Relaxed point defects in Ba2Si5N8 (Pmn21)

Each is one defect in a periodic cell, named by the atoms that it adds and removes. Nearby atoms may have rearranged, and its site needn't be the most stable one. Unless it was free, the lattice is the bulk crystal's, which may come from another functional.

N in place of one Si atom (Ba16N65Si39, charge -5), loosely relaxed in r2SCAN:
120
Lattice="0 6.9675 -9.3863 0 6.9675 9.3863 11.567 6.9675 0" pbc="T T T"
N 5.854 11.025 -8.466
Si 7.242 11.585 -7.611
N 10.057 13.281 -7.521
N 2.941 8.333 -6.225
Ba 0.042 8.12 -5.961
N 4.382 10.798 -5.955
N 7.223 10.81 -5.999
N 10.139 10.836 -5.991
Ba 5.758 7.988 -5.926
Si 2.853 9.89 -5.569
Si 8.674 9.876 -5.579
Si 0.01 4.192 -4.953
Si 5.787 11.128 -4.959
Ba 8.7 13.088 -4.689
Ba 2.876 6.151 -4.626
N 0.015 5.763 -4.412
N 5.871 12.681 -4.375
N 8.664 9.857 -3.809
N 2.924 9.811 -3.731
N 5.8 9.904 -3.712
N 11.562 9.932 -3.721
N 11.535 16.909 -3.626
Si 5.803 6.58 -2.885
Si 1.448 9.299 -2.903
Si 4.349 9.288 -2.901
Si 7.24 9.296 -2.915
Si 10.104 9.31 -2.928
Si 5.79 13.552 -2.917
Si 11.533 13.556 -2.895
N 10.149 14.591 -2.88
Si 10.105 16.271 -2.895
N 1.336 7.623 -2.819
N 4.45 7.617 -2.811
N 7.182 7.614 -2.824
N 7.15 14.598 -2.81
N 11.428 12.48 -1.583
N 5.836 5.547 -1.513
N 0.001 12.538 -1.512
N 5.786 12.549 -1.512
N 10.033 10.061 -1.371
Ba 2.879 12.879 -1.374
N 1.467 3.082 -1.303
N 1.483 10.079 -1.276
N 4.337 10.106 -1.312
N 7.235 10.062 -1.303
N 7.265 17.033 -1.298
N 10.085 17.043 -1.279
Ba 8.728 12.893 -1.215
Ba 2.821 5.81 -1.148
Si 0.004 11 -0.864
Si 5.791 11.009 -0.865
Si 11.545 10.996 -0.774
Si 2.932 9.775 -0.261
Si 8.689 9.75 -0.26
Si 8.674 16.7 -0.25
Si 2.925 2.728 -0.244
Ba 0.014 0.924 0.007
Ba 5.75 7.775 0.013
Ba 5.768 14.775 0.002
Ba 0.029 7.816 0.084
N 2.854 15.035 0.223
N 3.098 8.25 0.31
N 8.657 8.18 0.314
N 8.608 15.139 0.318
N 1.538 6.006 0.8
N 3.135 3.793 0.948
N 11.289 10.658 0.853
N 0.008 11.035 0.925
N 5.76 11.02 0.92
N 2.889 11.016 0.971
N 8.594 10.959 0.986
N 8.702 17.937 0.986
Si 10.169 11.49 1.749
Si 4.304 4.561 1.763
Si 8.681 7.34 1.795
Si 2.914 7.387 1.767
Si 1.446 11.604 1.788
Si 4.336 11.611 1.778
Si 7.206 11.58 1.78
N 10.014 13.198 1.843
Si 2.892 14.288 1.768
Si 8.67 14.251 1.782
Si 10.139 18.571 1.78
N 4.231 6.262 1.926
N 7.321 6.295 1.884
N 1.513 13.272 1.919
N 4.284 13.282 1.851
N 7.265 13.263 1.895
N 1.402 6.652 2.022
N 3.068 8.4 3.2
N 8.672 8.353 3.188
N 8.672 15.309 3.155
N 1.436 10.819 3.398
N 7.2 10.817 3.4
N 10.116 10.815 3.436
N 4.358 10.887 3.408
Ba 5.763 7.95 3.466
Ba 11.523 14.99 3.459
N 1.422 3.743 3.631
Si 2.922 9.903 3.843
Si 8.678 9.894 3.837
Si 0.035 4.162 4.44
Si 5.789 11.153 4.428
Ba 2.786 6.018 4.528
Ba 8.715 13.07 4.68
N 5.809 12.705 5.017
N 11.488 12.701 5.024
N 2.895 9.89 5.62
N 5.791 9.908 5.646
N 8.659 9.884 5.626
Si 4.342 9.277 6.443
N 1.359 7.63 6.523
N 4.405 7.592 6.469
Si 1.443 9.319 6.482
Si 7.23 9.307 6.475
Si 11.55 13.567 6.478
N 10.181 14.596 6.581
N 4.383 9.977 8.047
Ba 8.689 12.918 8.156
Si 5.784 10.981 8.537

N in place of one Si atom (Ba16N65Si39, charge +4, atomic moments summing to 0.6 μB), loosely relaxed in r2SCAN:
120
Lattice="0 6.9675 -9.3863 0 6.9675 9.3863 11.567 6.9675 0" pbc="T T T"
N 5.775 11.029 -8.436
Si 7.225 11.59 -7.584
N 10.048 13.267 -7.512
N 2.849 8.384 -6.262
Ba 5.762 7.99 -5.965
N 4.347 10.812 -5.979
N 7.23 10.82 -5.954
N 10.164 10.779 -6.033
Ba 0.007 7.952 -5.934
Si 8.7 9.848 -5.583
Si 2.88 9.878 -5.552
Si 0.016 4.154 -5.012
Si 5.777 11.098 -4.965
Ba 2.898 6.172 -4.704
Ba 8.707 13.073 -4.734
N 11.547 12.639 -4.353
N 5.714 12.697 -4.414
N 8.786 9.708 -3.784
N 2.891 9.849 -3.774
N 5.819 9.912 -3.702
N 11.537 16.875 -3.668
Si 5.805 6.598 -2.901
Si 10.242 9.23 -2.93
Si 1.452 9.27 -2.919
Si 4.348 9.289 -2.916
Si 7.276 9.272 -2.913
Si 5.855 13.376 -2.917
Si 11.53 13.525 -2.894
Si 10.066 16.221 -2.921
N 1.331 7.602 -2.815
N 4.433 7.618 -2.826
N 7.216 7.597 -2.804
N 10.134 14.548 -2.844
N 6.877 14.666 -2.784
N 11.443 19.512 -1.759
N 5.803 5.585 -1.509
N 5.699 12.513 -1.512
N 11.505 12.512 -1.498
N 1.475 3.138 -1.296
N 10.159 9.941 -1.317
N 4.31 10.047 -1.3
N 1.47 10.091 -1.327
N 7.278 10.091 -1.325
N 10.069 17.032 -1.327
N 7.229 17.055 -1.284
Ba 2.897 5.972 -1.223
Ba 2.905 12.82 -1.191
Ba 8.672 12.897 -1.207
Si 11.539 17.895 -0.959
Si 5.777 10.949 -0.865
Si 11.56 10.987 -0.839
Si 2.891 9.735 -0.252
Si 8.687 9.713 -0.273
Si 8.654 16.709 -0.256
Si 2.888 2.801 -0.233
Ba 11.563 7.733 -0.026
Ba 0 7.775 0.012
Ba 5.768 7.79 0.026
Ba 5.793 14.793 0.009
N 8.674 8.155 0.292
N 8.676 15.144 0.285
N 2.893 15.158 0.261
N 2.855 8.194 0.355
N 11.557 18.099 0.786
N 0.004 4.023 0.943
N 2.896 10.99 0.948
N 5.795 11.009 0.892
N 2.874 4.015 1.014
N 8.705 10.945 0.964
N 8.663 17.936 0.979
Si 1.44 11.623 1.712
Si 4.356 11.618 1.734
Si 7.239 11.57 1.746
Si 2.887 14.319 1.747
Si 10.119 18.562 1.743
Si 1.426 4.634 1.805
Si 4.331 4.636 1.799
Si 8.674 7.33 1.788
Si 2.881 7.356 1.843
Si 10.129 11.579 1.784
N 7.303 13.249 1.826
N 1.513 13.294 1.794
N 4.266 13.295 1.803
Si 8.674 14.278 1.76
N 4.249 6.316 1.923
N 7.302 6.3 1.892
N 10.054 13.255 1.858
N 1.508 6.312 1.95
N 8.668 15.297 3.141
N 8.699 8.366 3.165
N 2.888 8.387 3.254
N 1.402 10.838 3.305
N 4.38 10.865 3.332
Ba 5.789 8.019 3.448
N 7.218 10.828 3.377
Ba 11.556 14.943 3.431
N 1.396 3.921 3.473
N 10.134 10.871 3.454
Si 8.66 9.887 3.833
Si 2.9 9.985 3.76
Si 5.785 11.194 4.373
Si 11.535 11.094 4.491
Ba 2.897 6.039 4.63
Ba 8.589 13.088 4.65
N 5.811 12.733 4.991
N 11.427 12.748 5.239
N 0.102 9.799 5.626
N 8.625 9.831 5.618
N 5.753 9.979 5.645
N 2.914 10.298 5.556
Si 1.616 9.564 6.447
Si 4.276 9.641 6.439
N 2.347 7.917 6.549
N 3.743 7.937 6.488
Si 7.164 9.364 6.486
N 11.167 13.192 6.481
N 10.533 14.382 6.633
N 4.307 10.149 8.104
Ba 8.606 12.872 8.19
Si 5.786 11.041 8.565

N in place of one Si atom (Ba16N65Si39, charge +2, atomic moments summing to 0.7 μB), loosely relaxed in r2SCAN:
120
Lattice="0 6.9675 -9.3863 0 6.9675 9.3863 11.567 6.9675 0" pbc="T T T"
N 5.782 11.021 -8.441
Si 7.227 11.587 -7.581
N 10.039 13.267 -7.515
N 2.838 8.375 -6.229
Ba 5.772 8.01 -5.969
N 4.346 10.804 -5.987
N 10.171 10.78 -6.015
N 7.229 10.831 -5.943
Ba 11.554 14.922 -5.933
Si 8.707 9.852 -5.564
Si 2.87 9.888 -5.548
Si 0.029 4.131 -4.976
Si 5.762 11.141 -4.949
Ba 2.889 6.143 -4.692
Ba 8.644 13.09 -4.71
N 5.663 12.72 -4.392
N 11.541 12.634 -4.347
N 8.8 9.713 -3.775
N 2.883 9.857 -3.769
N 5.814 9.921 -3.706
N 11.534 16.875 -3.679
Si 5.8 6.608 -2.903
Si 10.273 9.16 -2.923
Si 1.441 9.281 -2.913
Si 4.343 9.301 -2.918
Si 7.281 9.294 -2.916
Si 5.609 13.549 -2.925
Si 11.524 13.524 -2.892
Si 10.071 16.233 -2.92
N 1.324 7.606 -2.819
N 4.423 7.626 -2.835
N 7.197 7.619 -2.793
N 10.132 14.555 -2.848
N 6.868 14.673 -2.803
N 11.526 19.519 -1.697
N 5.794 5.59 -1.513
N 11.497 12.518 -1.493
N 5.621 12.561 -1.541
N 1.476 3.116 -1.304
N 10.157 9.941 -1.322
N 4.308 10.05 -1.302
N 1.454 10.078 -1.312
N 7.27 10.125 -1.332
N 10.068 17.027 -1.321
N 7.24 17.064 -1.286
Ba 2.888 5.949 -1.239
Ba 2.85 12.846 -1.18
Ba 8.606 12.916 -1.247
Si 11.529 17.935 -0.952
Si 5.754 11.007 -0.895
Si 11.56 10.977 -0.86
Si 2.883 9.738 -0.262
Si 8.687 9.726 -0.287
Si 8.658 16.71 -0.257
Si 2.89 2.788 -0.248
Ba 0.001 0.771 -0.042
Ba 5.772 7.817 0.016
Ba 5.771 14.798 0.017
Ba 11.558 14.751 0.009
N 2.857 8.186 0.323
N 8.65 8.17 0.297
N 8.68 15.143 0.288
N 2.913 15.164 0.302
N 11.561 18.075 0.817
N 0.001 4.024 0.931
N 5.793 11.032 0.877
N 2.874 4.01 1.002
N 2.896 10.976 0.963
N 8.7 10.961 0.951
N 8.668 17.932 0.988
Si 1.441 11.609 1.733
Si 4.355 11.615 1.738
Si 7.237 11.582 1.738
Si 1.424 4.626 1.793
Si 4.331 4.627 1.791
Si 2.885 7.347 1.811
Si 8.665 7.331 1.787
Si 10.129 11.579 1.778
N 1.516 13.283 1.822
N 4.262 13.29 1.846
N 7.299 13.262 1.817
Si 2.886 14.317 1.776
Si 8.676 14.282 1.766
Si 10.125 18.559 1.76
N 1.51 6.306 1.914
N 4.254 6.308 1.875
N 7.295 6.299 1.894
N 10.052 13.257 1.874
N 8.664 15.302 3.147
N 2.9 8.392 3.199
N 8.681 8.361 3.169
N 1.418 10.835 3.332
N 4.392 10.861 3.336
Ba 5.761 8.014 3.445
N 7.223 10.842 3.37
N 10.129 10.851 3.433
N 1.388 3.911 3.455
Ba 0.01 7.953 3.451
Si 8.66 9.888 3.827
Si 2.917 9.965 3.771
Si 5.794 11.205 4.378
Si 11.526 11.13 4.496
Ba 2.849 6.07 4.639
Ba 8.637 13.1 4.673
N 5.819 12.752 4.983
N 11.516 12.747 5.205
N 0.139 9.772 5.637
N 8.633 9.842 5.614
N 2.962 10.233 5.553
N 5.781 10.013 5.652
N 4.044 7.828 6.44
Si 1.686 9.435 6.449
Si 4.318 9.556 6.437
Si 7.172 9.363 6.479
N 11.071 13.117 6.488
N 2.421 7.84 6.568
N 10.508 14.395 6.664
N 4.316 10.133 8.099
Ba 8.637 12.879 8.174
Si 5.787 11.039 8.555

N in place of one Si atom (Ba16N65Si39, charge -2, atomic moments summing to 0.7 μB), loosely relaxed in r2SCAN:
120
Lattice="0 6.9675 -9.3863 0 6.9675 9.3863 11.567 6.9675 0" pbc="T T T"
N 5.801 10.997 -8.509
Si 7.23 11.578 -7.641
N 10.026 13.29 -7.497
N 3.036 8.274 -6.185
N 4.451 10.777 -6.054
N 7.251 10.821 -6.021
N 10.144 10.842 -5.988
Ba 5.821 7.94 -5.936
Ba 11.563 15.401 -5.871
Si 2.967 9.856 -5.636
Si 8.703 9.882 -5.579
Si 5.82 11.123 -4.998
Si 11.565 11.171 -4.963
Ba 2.839 6.123 -4.708
Ba 8.735 13.104 -4.708
N 5.791 12.676 -4.404
N 11.563 12.741 -4.392
N 2.947 9.865 -3.809
N 5.801 9.897 -3.751
N 8.674 9.879 -3.797
N 11.559 9.928 -3.734
N 0.068 10.115 -3.608
Si 7.237 9.274 -2.955
Si 5.777 6.577 -2.93
Si 0.009 6.672 -2.941
N 7.162 7.592 -2.889
N 1.392 7.684 -2.856
Si 4.351 9.297 -2.942
Si 10.108 9.349 -2.917
Si 1.506 9.363 -2.902
Si 5.78 13.545 -2.935
N 10.244 14.732 -2.907
Si 10.111 16.422 -2.938
N 4.422 7.62 -2.811
N 7.148 14.59 -2.847
N 11.562 12.593 -1.552
N 5.78 5.562 -1.538
N 5.801 12.532 -1.541
N 1.456 3.105 -1.336
Ba 2.88 5.961 -1.263
N 7.228 10.034 -1.344
N 1.482 10.115 -1.273
N 4.316 10.068 -1.317
N 10.086 10.125 -1.327
N 0.018 12.66 -1.287
Ba 2.884 12.915 -1.253
Ba 8.702 12.944 -1.272
N 7.253 17.034 -1.325
N 10.094 17.128 -1.297
Si 5.783 10.994 -0.899
Si 11.563 11.045 -0.89
Si 0.01 11.056 -0.805
Si 2.903 2.79 -0.308
Si 2.898 9.753 -0.26
Si 8.655 9.774 -0.299
Si 8.678 16.737 -0.277
Ba 0.009 7.831 0.028
Ba 5.768 7.807 -0.014
Ba 5.79 14.773 -0.021
Ba 11.559 7.9 0.167
N 2.902 8.191 0.317
N 8.681 8.228 0.326
N 2.888 15.178 0.316
N 8.687 15.174 0.295
N 2.94 4.072 0.836
N 8.619 11.056 0.844
N 5.765 11.002 0.879
N 11.566 11.026 0.874
N 2.877 10.971 0.978
N 8.688 17.948 0.97
N 11.566 17.97 0.963
Si 4.354 4.606 1.73
Si 4.333 11.569 1.749
Si 7.206 11.594 1.728
Si 1.47 4.569 1.762
N 1.501 6.279 1.846
N 7.272 6.289 1.778
Si 2.869 7.304 1.792
Si 8.639 7.333 1.79
Si 1.44 11.604 1.793
Si 10.094 11.551 1.768
N 4.292 13.246 1.783
N 7.304 13.279 1.839
N 10.06 13.262 1.825
Si 2.922 14.284 1.785
Si 8.697 14.292 1.772
Si 10.124 18.581 1.79
N 4.258 6.287 1.858
N 1.533 13.281 1.881
N 1.643 3.752 3.212
N 2.828 8.316 3.186
N 8.521 8.294 3.207
N 9.935 10.737 3.222
N 8.725 15.309 3.166
N 7.113 10.806 3.335
N 1.419 10.833 3.402
N 4.309 10.801 3.366
Ba 5.734 7.937 3.454
Ba 11.551 14.768 3.58
Si 8.603 9.884 3.746
Si 2.855 9.862 3.812
Si 5.734 11.123 4.39
Ba 8.684 12.928 4.647
Ba 2.789 5.895 4.672
N 5.723 12.674 4.989
N 11.189 12.449 5.407
N 0.531 4.498 5.602
N 2.878 9.851 5.594
N 5.767 9.896 5.635
N 8.638 9.916 5.576
Si 1.434 9.293 6.449
Si 4.326 9.271 6.433
Si 7.231 9.304 6.435
N 1.34 7.6 6.504
N 4.394 7.591 6.518
N 10.158 14.646 6.613
Si 11.495 13.608 6.663
N 4.333 10.038 8.039
Ba 8.655 12.932 8.144
Si 5.785 10.99 8.486

N in place of one Si atom (Ba16N65Si39, charge -4, atomic moments summing to 0.7 μB), loosely relaxed in r2SCAN:
120
Lattice="0 6.9675 -9.3863 0 6.9675 9.3863 11.567 6.9675 0" pbc="T T T"
N 5.846 11.021 -8.463
Si 7.239 11.584 -7.609
N 10.059 13.278 -7.529
N 2.942 8.334 -6.227
Ba 0.04 8.119 -5.972
N 4.376 10.796 -5.964
N 7.219 10.808 -5.998
N 10.14 10.832 -5.992
Ba 5.769 7.986 -5.933
Si 2.853 9.889 -5.565
Si 8.67 9.877 -5.579
Si 0.006 4.196 -4.955
Si 5.782 11.122 -4.961
Ba 8.698 13.088 -4.692
Ba 2.874 6.163 -4.647
N 0.01 5.768 -4.416
N 5.855 12.673 -4.372
N 8.66 9.859 -3.808
N 2.923 9.804 -3.731
N 5.793 9.896 -3.714
N 11.559 9.936 -3.721
N 11.537 16.899 -3.632
Si 5.805 6.579 -2.883
Si 1.448 9.293 -2.903
Si 4.346 9.28 -2.896
Si 7.236 9.294 -2.915
Si 10.099 9.305 -2.935
Si 5.784 13.548 -2.915
Si 11.536 13.551 -2.901
N 10.155 14.587 -2.853
Si 10.106 16.268 -2.895
N 1.342 7.615 -2.809
N 4.444 7.606 -2.794
N 7.181 7.613 -2.816
N 7.146 14.592 -2.816
N 11.447 12.477 -1.582
N 5.828 5.545 -1.51
N 0.001 12.538 -1.514
N 5.777 12.544 -1.511
N 10.028 10.05 -1.373
N 1.463 3.087 -1.31
N 1.478 10.07 -1.275
N 4.332 10.09 -1.303
N 7.231 10.062 -1.302
Ba 2.878 12.89 -1.345
N 7.264 17.027 -1.297
N 10.087 17.042 -1.278
Ba 2.85 5.795 -1.182
Ba 8.705 12.883 -1.22
Si 0.004 10.999 -0.864
Si 5.784 11.004 -0.862
Si 11.525 10.977 -0.802
Si 8.679 9.747 -0.262
Si 2.921 9.767 -0.259
Si 8.674 16.703 -0.25
Si 2.919 2.747 -0.245
Ba 0.015 0.916 0.005
Ba 5.762 7.774 0.014
Ba 5.773 14.771 -0.001
Ba 11.55 14.765 0.032
N 2.862 15.062 0.235
N 3.049 8.232 0.319
N 8.654 8.18 0.314
N 8.639 15.141 0.321
N 11.317 10.703 0.839
N 3.109 3.862 0.912
N 1.519 6.009 0.857
N 0.008 11.027 0.925
N 5.762 11.016 0.923
N 2.891 11.004 0.976
N 8.604 10.959 0.983
N 8.698 17.937 0.987
Si 10.176 11.497 1.744
Si 4.303 4.567 1.76
Si 8.682 7.335 1.794
Si 2.964 7.412 1.806
Si 1.446 11.603 1.784
Si 4.339 11.611 1.777
Si 7.211 11.577 1.779
N 4.284 13.283 1.842
Si 2.895 14.294 1.765
Si 8.678 14.251 1.786
Si 10.138 18.568 1.778
N 4.248 6.271 1.936
N 7.319 6.294 1.885
N 10.031 13.207 1.851
N 1.517 13.272 1.899
N 7.275 13.261 1.889
N 1.433 6.671 2.026
N 8.675 8.35 3.187
N 3.063 8.419 3.209
N 8.68 15.308 3.159
N 1.434 10.825 3.398
N 7.202 10.815 3.4
N 10.123 10.811 3.428
N 4.358 10.895 3.41
Ba 5.783 7.947 3.486
Ba 11.495 14.988 3.513
N 1.429 3.753 3.625
Si 2.921 9.925 3.85
Si 8.682 9.891 3.833
Si 0.039 4.156 4.438
Si 5.79 11.154 4.43
Ba 2.801 6.023 4.54
Ba 8.702 13.059 4.675
N 5.81 12.706 5.019
N 11.5 12.696 5.02
N 2.895 9.899 5.623
N 5.791 9.909 5.648
N 8.662 9.878 5.624
Si 4.341 9.279 6.445
N 1.36 7.631 6.52
N 4.401 7.593 6.474
Si 1.443 9.32 6.478
Si 7.231 9.303 6.475
Si 11.555 13.562 6.476
N 10.182 14.59 6.552
N 4.376 9.989 8.045
Ba 8.692 12.915 8.158
Si 5.786 10.978 8.539

Ba in place of one N atom (Ba17N63Si40, charge +1), loosely relaxed in r2SCAN:
120
Lattice="0 6.9675 -9.3863 0 6.9675 9.3863 11.567 6.9675 0" pbc="T T T"
N 5.757 11.036 -8.474
Si 7.208 11.594 -7.621
N 10.034 13.249 -7.503
N 2.798 8.406 -6.199
N 4.38 10.826 -5.985
N 7.202 10.826 -6.005
N 10.147 10.81 -6.009
Ba 5.813 8.003 -5.937
Si 8.662 9.882 -5.597
Ba 11.397 14.588 -5.554
Si 2.937 9.926 -5.49
Si 5.784 11.158 -4.953
Si 11.561 11.081 -4.94
Ba 8.571 13.03 -4.673
Ba 2.921 6.149 -4.65
N 5.787 12.719 -4.366
N 0.007 5.585 -4.199
N 8.651 9.85 -3.828
N 11.546 9.834 -3.74
N 0.015 9.908 -3.739
N 2.909 9.855 -3.733
N 5.778 9.928 -3.723
Si 10.073 9.237 -2.983
Si 5.78 6.621 -2.91
Si 1.458 9.289 -2.908
Si 4.348 9.321 -2.891
Si 7.222 9.314 -2.931
Si 5.783 13.6 -2.895
N 7.161 14.626 -2.867
N 10.192 14.576 -2.871
Si 10.116 16.268 -2.937
N 1.347 7.604 -2.795
N 4.409 7.642 -2.803
N 7.161 7.635 -2.846
Si 11.552 13.516 -2.792
N 0.015 12.401 -1.742
N 5.782 5.594 -1.525
N 5.781 12.581 -1.508
N 10.013 9.996 -1.402
N 11.523 12.55 -1.393
N 1.478 10.049 -1.293
N 4.325 10.127 -1.307
N 7.221 10.073 -1.311
N 10.092 17.016 -1.316
N 7.238 17.072 -1.324
N 1.384 3.08 -1.24
Ba 2.875 5.987 -1.183
Ba 8.643 12.931 -1.232
Ba 2.891 12.961 -1.228
Si 0.004 10.963 -0.924
Si 5.784 11.037 -0.867
Si 11.369 10.977 -0.832
Si 2.891 2.853 -0.276
Ba 11.303 7.389 -0.273
Si 8.649 9.736 -0.287
Si 2.922 9.801 -0.269
Si 8.656 16.723 -0.288
Ba 5.799 7.828 -0.003
Ba 0.007 7.878 0.018
Ba 5.775 14.809 0.007
N 8.673 8.163 0.294
N 3.004 8.257 0.318
N 8.63 15.169 0.27
N 2.885 15.233 0.356
N 5.781 11.045 0.919
N 8.687 10.979 0.936
N 11.564 18.043 0.867
N 2.817 4.095 1.009
N 2.893 11.03 0.971
N 8.661 17.945 0.958
Ba 0.644 2.452 1.646
Si 10.294 11.655 1.58
Si 8.675 14.306 1.736
Si 4.316 4.647 1.792
Si 8.667 7.317 1.784
Si 2.992 7.473 1.818
Si 1.437 11.62 1.768
Si 4.35 11.626 1.781
Si 7.257 11.586 1.752
N 10.079 13.318 1.751
Si 2.888 14.308 1.81
Si 10.112 18.541 1.761
N 4.267 6.325 1.908
N 7.289 6.301 1.875
N 1.542 6.6 1.896
N 1.49 13.308 1.867
N 4.266 13.311 1.88
N 7.318 13.267 1.853
Si 1.404 4.973 1.96
N 8.681 15.326 3.121
N 8.698 8.334 3.172
N 3.013 8.432 3.224
N 10.237 10.765 3.267
N 1.421 10.84 3.386
N 7.237 10.829 3.378
N 4.361 10.894 3.408
Ba 11.545 15.016 3.423
N 1.578 4.023 3.535
Ba 5.826 8.025 3.463
Si 8.723 9.893 3.765
Si 2.91 9.953 3.86
Si 0.023 4.178 4.403
Si 5.802 11.178 4.418
Ba 8.676 13.079 4.608
Ba 2.943 6.201 4.715
N 11.513 12.734 4.861
N 5.793 12.735 4.998
N 2.861 9.914 5.647
N 8.698 9.898 5.571
N 5.776 9.956 5.663
Si 11.558 13.525 6.341
Si 7.237 9.338 6.439
N 1.354 7.597 6.527
Si 1.416 9.286 6.497
Si 4.324 9.349 6.47
N 10.163 14.521 6.491
N 4.416 7.672 6.592
Ba 8.571 12.831 8.036
N 4.296 10.126 8.085
Si 5.768 11.033 8.518

Ba in place of one N atom (Ba17N63Si40, charge +3), loosely relaxed in r2SCAN:
120
Lattice="0 6.9675 -9.3863 0 6.9675 9.3863 11.567 6.9675 0" pbc="T T T"
N 5.81 11.021 -8.464
Si 7.236 11.584 -7.581
N 10.063 13.272 -7.534
N 2.899 8.345 -6.225
Ba 5.663 8.091 -6.022
N 4.378 10.809 -5.984
N 7.22 10.845 -5.973
N 10.16 10.847 -5.974
Ba 0.037 7.934 -5.933
Si 2.91 9.874 -5.559
Si 8.69 9.925 -5.59
Si 0.036 4.163 -4.965
Si 5.797 11.152 -4.938
Ba 2.92 6.112 -4.685
Ba 8.674 13.065 -4.663
N 0.094 5.707 -4.391
N 5.809 12.708 -4.37
N 8.689 9.805 -3.798
N 2.892 9.882 -3.774
N 0.022 2.926 -3.719
N 5.793 9.918 -3.705
N 11.541 16.884 -3.701
Si 0.06 6.512 -2.906
Si 5.754 6.613 -2.879
Si 1.467 9.302 -2.904
Si 4.336 9.32 -2.904
Si 7.233 9.308 -2.897
Si 10.133 9.332 -2.907
Si 5.782 13.556 -2.892
N 10.201 14.412 -2.854
Si 10.149 16.038 -2.926
N 1.36 7.632 -2.808
N 4.394 7.645 -2.797
N 7.151 7.624 -2.779
N 7.154 14.567 -2.77
N 0.047 5.528 -1.511
N 5.726 5.597 -1.484
N 5.751 12.534 -1.51
N 1.48 3.104 -1.272
N 1.495 10.077 -1.29
N 4.325 10.074 -1.28
N 7.269 10.085 -1.285
N 10.113 10.058 -1.291
Ba 8.671 12.865 -1.26
N 10.16 16.896 -1.3
N 7.289 17.111 -1.341
Ba 2.895 5.917 -1.232
Ba 2.957 12.876 -1.235
Si 5.791 11.011 -0.851
Si 0.015 4.017 -0.832
Si 0.039 10.972 -0.801
Ba 8.246 6.238 -0.748
Si 8.675 16.715 -0.283
Si 2.908 2.763 -0.249
Si 2.902 9.746 -0.243
Si 8.689 9.804 -0.228
Ba 0.006 0.771 -0.024
Ba 0.033 7.751 -0.045
Ba 5.784 14.771 -0.019
Ba 5.617 7.909 0.06
N 8.638 15.134 0.188
N 2.889 8.185 0.336
N 2.866 15.132 0.3
N 8.738 8.31 0.461
N 5.804 11.017 0.933
N 11.563 11.007 0.949
N 2.914 3.993 0.984
N 0.016 10.967 0.967
N 2.911 10.966 0.99
N 8.69 11.036 0.995
N 8.693 17.938 0.972
Si 8.678 14.34 1.666
Si 1.462 4.61 1.765
Si 4.359 4.616 1.781
Si 2.892 7.316 1.812
Si 1.469 11.568 1.796
Si 4.358 11.586 1.787
Si 7.233 11.621 1.78
Si 10.133 11.645 1.789
N 1.509 13.248 1.841
N 7.298 13.312 1.848
N 10.055 13.323 1.818
Si 2.884 14.276 1.775
Si 10.138 18.556 1.79
N 1.52 6.286 1.876
N 4.274 6.295 1.886
N 7.337 6.316 1.864
Si 8.714 7.373 1.886
N 4.267 13.264 1.858
N 8.698 15.453 2.979
N 2.901 8.343 3.196
N 8.719 8.358 3.25
Ba 0.011 8.083 3.275
N 1.457 3.833 3.378
N 1.45 10.795 3.395
N 4.382 10.82 3.401
N 7.246 10.875 3.427
Ba 5.804 7.988 3.48
N 10.134 10.924 3.467
Si 2.92 9.884 3.832
Si 8.69 9.905 3.841
Si 0.083 4.144 4.38
Si 5.79 11.159 4.447
Ba 8.304 13.47 4.393
Ba 2.988 6.104 4.674
N 5.763 12.73 5.019
N 0.161 5.713 5.053
N 8.701 9.678 5.612
N 2.924 9.919 5.62
N 5.807 9.921 5.676
Si 0.14 6.883 6.23
N 4.417 7.627 6.544
Si 4.354 9.307 6.475
Si 7.225 9.261 6.484
Si 1.499 9.399 6.491
Ba 9.633 11.858 6.464
N 1.506 7.692 6.6
N 10.237 14.574 6.565
N 4.336 10.054 8.099
Si 5.776 11.01 8.519
